Relaxed surfaces of BaNb7O9 (P4/mmm)

Miller indices refer to the conventional cell with roughly a = 4.2 Å, c = 12.4 Å. A slab's termination, or an adsorbate's site, needn't be the most stable one. Unless it was free, the lattice is the bulk crystal's, which may come from another functional.

A (001) slab with Nb7O8 beyond the crystal's formula (BaNb14O17), relaxed in r2SCAN:
32
Lattice="4.201 0 0 0 4.201 0 0 0 36.6838" pbc="T T F"
O 2.101 0 7.933
O 0 2.101 7.933
Nb 2.101 2.101 8.036
Nb 2.101 0 9.959
Nb 0 2.101 9.959
O 0 0 10.081
O 2.101 0 12.123
O 0 2.101 12.123
Nb 2.101 2.101 12.132
O 0 0 14.187
Nb 2.101 0 14.249
Nb 0 2.101 14.249
Nb 2.101 2.101 16.246
O 2.101 0 16.339
O 0 2.101 16.339
Ba 0 0 18.342
O 2.101 2.101 18.342
O 2.101 0 20.345
O 0 2.101 20.345
Nb 2.101 2.101 20.438
Nb 2.101 0 22.434
Nb 0 2.101 22.434
O 0 0 22.496
O 2.101 0 24.56
O 0 2.101 24.56
Nb 2.101 2.101 24.552
O 0 0 26.603
Nb 2.101 0 26.725
Nb 0 2.101 26.725
Nb 2.101 2.101 28.648
O 2.101 0 28.75
O 0 2.101 28.75

A (001) slab with NbO2 beyond the crystal's formula (BaNb8O11), relaxed in r2SCAN:
20
Lattice="4.201 0 0 0 4.201 0 0 0 28.243" pbc="T T F"
O 2.101 0 7.946
O 0 2.101 7.946
Nb 2.101 2.101 8.05
Nb 2.101 0 9.996
Nb 0 2.101 9.996
O 0 0 10.06
O 2.101 0 12.133
O 0 2.101 12.133
Nb 2.101 2.101 12.056
Ba 0 0 14.122
O 2.101 2.101 14.122
O 2.101 0 16.11
O 0 2.101 16.11
Nb 2.101 2.101 16.187
O 0 0 18.183
Nb 2.101 0 18.247
Nb 0 2.101 18.247
Nb 2.101 2.101 20.193
O 2.101 0 20.297
O 0 2.101 20.297
